Relaxed surfaces of FeCu2S3 (Cc)

Miller indices refer to the conventional cell with roughly a = 6.4 Å, b = 11.1 Å, c = 6.4 Å, beta = 109.5°. A slab's termination, or an adsorbate's site, needn't be the most stable one. Unless it was free, the lattice is the bulk crystal's, which may come from another functional.

A (001) slab (16 Cu, 8 Fe and 24 S atoms), relaxed in r2SCAN with the first 24 atoms held:
48
Lattice="6.3457 0 0 0 11.1893 0 0 0 23.9269" pbc="T T F"
Fe 4.227 0.946 10.09
Cu 1.049 2.765 10.078
Cu 4.184 4.648 10.084
Fe 1.054 6.54 10.09
Cu 4.222 8.36 10.078
Cu 1.011 10.242 10.084
S 6.343 0.927 10.835
S 3.179 2.774 10.833
S 0.01 4.674 10.84
S 3.17 6.522 10.835
S 0.007 8.369 10.833
S 3.183 10.268 10.84
Cu 6.339 0.947 13.092
Cu 3.204 2.83 13.087
Fe 0.036 4.649 13.098
Cu 3.166 6.542 13.092
Cu 0.031 8.424 13.087
Fe 3.209 10.243 13.098
S 2.166 0.921 13.849
S 5.335 2.82 13.841
S 2.152 4.668 13.843
S 5.338 6.516 13.849
S 2.162 8.415 13.841
S 5.325 10.262 13.843
S 1.091 2.812 7.695
S 4.166 4.601 7.663
S 4.264 8.406 7.695
S 0.993 10.196 7.663
S 4.249 0.821 7.819
Cu 2.061 0.882 7.844
S 1.076 6.415 7.819
Cu 5.234 6.476 7.844
Cu 5.271 2.752 7.88
Cu 2.098 8.346 7.88
Fe 2.136 4.573 8.531
Fe 5.309 10.168 8.531
Fe 2.173 0.968 16.135
Cu 5.325 2.819 16.134
Cu 2.16 4.71 16.142
Fe 5.345 6.562 16.135
Cu 2.152 8.414 16.134
Cu 5.333 10.305 16.142
S 1.138 2.797 16.734
S 4.31 8.391 16.734
S 4.262 0.976 16.814
S 4.311 4.74 16.784
S 1.089 6.571 16.814
S 1.138 10.334 16.784

A (010) slab (8 Cu, 4 Fe and 12 S atoms, net moment 0.5 μB), relaxed in r2SCAN with the first 8 atoms held:
24
Lattice="6.3457 0 0 -2.0354 6.0166 0 0 0 23.5113" pbc="T T F"
S 0.01 0.002 10.821
Fe 0.036 2.26 10.846
S 2.152 3.005 10.827
Cu 2.148 5.262 10.847
Cu 3.204 2.249 12.665
S -1.011 3.003 12.674
Cu -0.986 5.257 12.729
S 1.144 6.011 12.72
S 2.07 3.086 6.986
S -1.953 5.973 7.01
Cu 0.306 2.032 7.646
Cu 2.487 5.098 7.594
Cu 3.025 2.316 8.831
Fe -1.007 5.293 8.906
S 3.156 0.043 8.999
S 5.245 3.025 9.022
S 6.289 0.05 14.519
S 2.128 3.019 14.537
Fe 2.181 5.24 14.565
Cu -0.034 2.332 14.671
Fe 3.86 1.861 15.386
Cu -0.674 5.027 15.852
S 1.216 6.013 16.41
S 5.292 3.009 16.583

A (110) slab (16 Cu, 8 Fe and 24 S atoms), relaxed in r2SCAN with the first 20 atoms held:
48
Lattice="6.3516 0 0 2.0335 12.7017 0 0 0 24.4706" pbc="T T F"
Cu 4.279 0.715 10.379
Cu 5.296 7.066 10.379
S 5.333 2.691 10.584
S 6.35 9.042 10.584
Cu 1.12 2.333 11.209
Cu 2.137 8.684 11.209
S 2.157 4.325 11.462
S 3.174 10.675 11.462
Cu 4.296 4.002 12.105
Cu 5.313 10.352 12.105
S 5.328 5.988 12.365
S 6.345 12.339 12.365
Cu 1.103 5.587 12.996
Cu 2.12 11.938 12.996
S 1.141 1.267 13.248
S 2.158 7.618 13.248
Fe 3.272 0.891 13.895
Fe 4.288 7.242 13.895
S 4.317 2.89 14.12
S 5.334 9.241 14.12
S 6.203 2.453 7.077
S 7.22 8.804 7.077
S 3.184 4.117 7.977
S 4.201 10.468 7.977
Cu 1.687 2.494 8.145
Cu 2.704 8.845 8.145
Fe 5.301 3.735 8.559
Fe 6.318 10.086 8.559
S 6.328 5.708 8.862
S 7.344 12.059 8.862
Fe 2.078 5.369 9.464
Fe 3.095 11.72 9.464
S 2.152 0.988 9.699
S 3.169 7.339 9.699
Fe 6.424 2.502 14.873
Fe 7.44 8.853 14.873
S 1.101 4.492 14.977
S 2.117 10.843 14.977
Cu 3.268 4.547 15.157
Cu 4.285 10.898 15.157
S 4.547 6.153 15.908
S 5.564 12.504 15.908
Cu 6.786 6.263 16.1
Cu 7.803 12.614 16.1
Cu 1.765 0.866 16.422
Cu 2.782 7.216 16.422
S 6.315 1.817 17.03
S 7.332 8.168 17.03

A (13-1) slab (32 Cu, 16 Fe and 48 S atoms), relaxed in r2SCAN with the first 48 atoms held:
96
Lattice="7.4013 0 0 -3.6855 19.097 0 0 0 24.015" pbc="T T F"
Cu 1.846 2.661 10.098
Cu -0.02 5.882 10.092
Fe 3.711 5.857 10.112
Cu 1.833 9.081 10.116
Fe 5.564 9.055 10.134
Cu 3.704 12.209 10.098
Fe -1.832 15.405 10.112
Cu 1.838 15.43 10.092
Fe 0.021 18.604 10.134
Cu 3.691 18.63 10.116
Cu 5.547 2.699 10.151
Cu 0.004 12.247 10.151
S 0 1.646 10.9
S 3.7 1.619 10.863
S 1.861 4.823 10.89
S 5.549 4.826 10.881
S 0.001 8.002 10.872
S 3.714 7.992 10.872
S -1.843 11.167 10.863
S 1.858 11.194 10.9
S 0.006 14.374 10.881
S 3.719 14.371 10.89
S -1.83 17.541 10.872
S 1.859 17.551 10.872
Fe 0.006 1.676 13.134
Cu 3.676 1.701 13.115
Cu 5.529 4.901 13.138
Cu -0.002 8.029 13.12
Cu -1.867 11.25 13.115
Fe 1.864 11.225 13.134
Cu -0.015 14.45 13.138
Cu 1.856 17.577 13.12
Fe 1.859 4.875 13.156
Cu 3.699 8.067 13.173
Fe 3.717 14.423 13.156
Cu -1.844 17.615 13.173
S 1.843 0.645 13.903
S 5.556 0.642 13.913
S 0.008 3.812 13.894
S 3.696 3.822 13.894
S 1.852 6.987 13.886
S 5.553 7.014 13.923
S 0.013 10.191 13.913
S 3.701 10.194 13.903
S -1.847 13.37 13.894
S 1.866 13.36 13.894
S 3.71 16.535 13.886
S 0.01 16.562 13.923
S 5.635 2.672 7.721
S 1.824 2.757 7.746
S 0.026 5.756 7.706
S 1.832 9.085 7.723
S 0.092 12.22 7.721
S 3.682 12.306 7.746
S 1.884 15.305 7.706
S 3.69 18.633 7.723
S 3.744 5.906 7.837
S -1.755 9.135 7.834
S -1.8 15.455 7.837
S 0.102 18.684 7.834
Cu 1.856 0.593 7.893
Cu 3.747 3.736 7.868
Cu 1.826 6.932 7.882
Cu 5.646 6.964 7.946
Cu 3.714 10.141 7.893
Cu -1.797 13.284 7.868
Cu 0.103 16.512 7.946
Cu 3.684 16.481 7.882
Fe 5.638 0.618 8.584
Fe 0.011 3.73 8.574
Fe 0.095 10.166 8.584
Fe 1.869 13.278 8.574
Cu 1.803 0.7 16.194
Fe 5.556 0.654 16.206
Cu 3.689 3.812 16.167
Cu 1.866 7.03 16.173
Fe 5.542 7.016 16.165
Fe 0.013 10.203 16.206
Cu 3.661 10.248 16.194
Cu -1.855 13.36 16.167
Fe -0.001 16.565 16.165
Cu 3.724 16.578 16.173
Cu 0.009 3.834 16.266
Cu 1.867 13.383 16.266
S 1.852 2.79 16.842
S -0.033 6.002 16.788
S 3.734 5.972 16.808
S 5.564 9.126 16.842
S 3.71 12.339 16.842
S -1.81 15.52 16.808
S 1.825 15.55 16.788
S 0.021 18.675 16.842
S 5.548 2.75 16.86
S 1.832 9.165 16.897
S 0.004 12.298 16.86
S 3.69 18.713 16.897
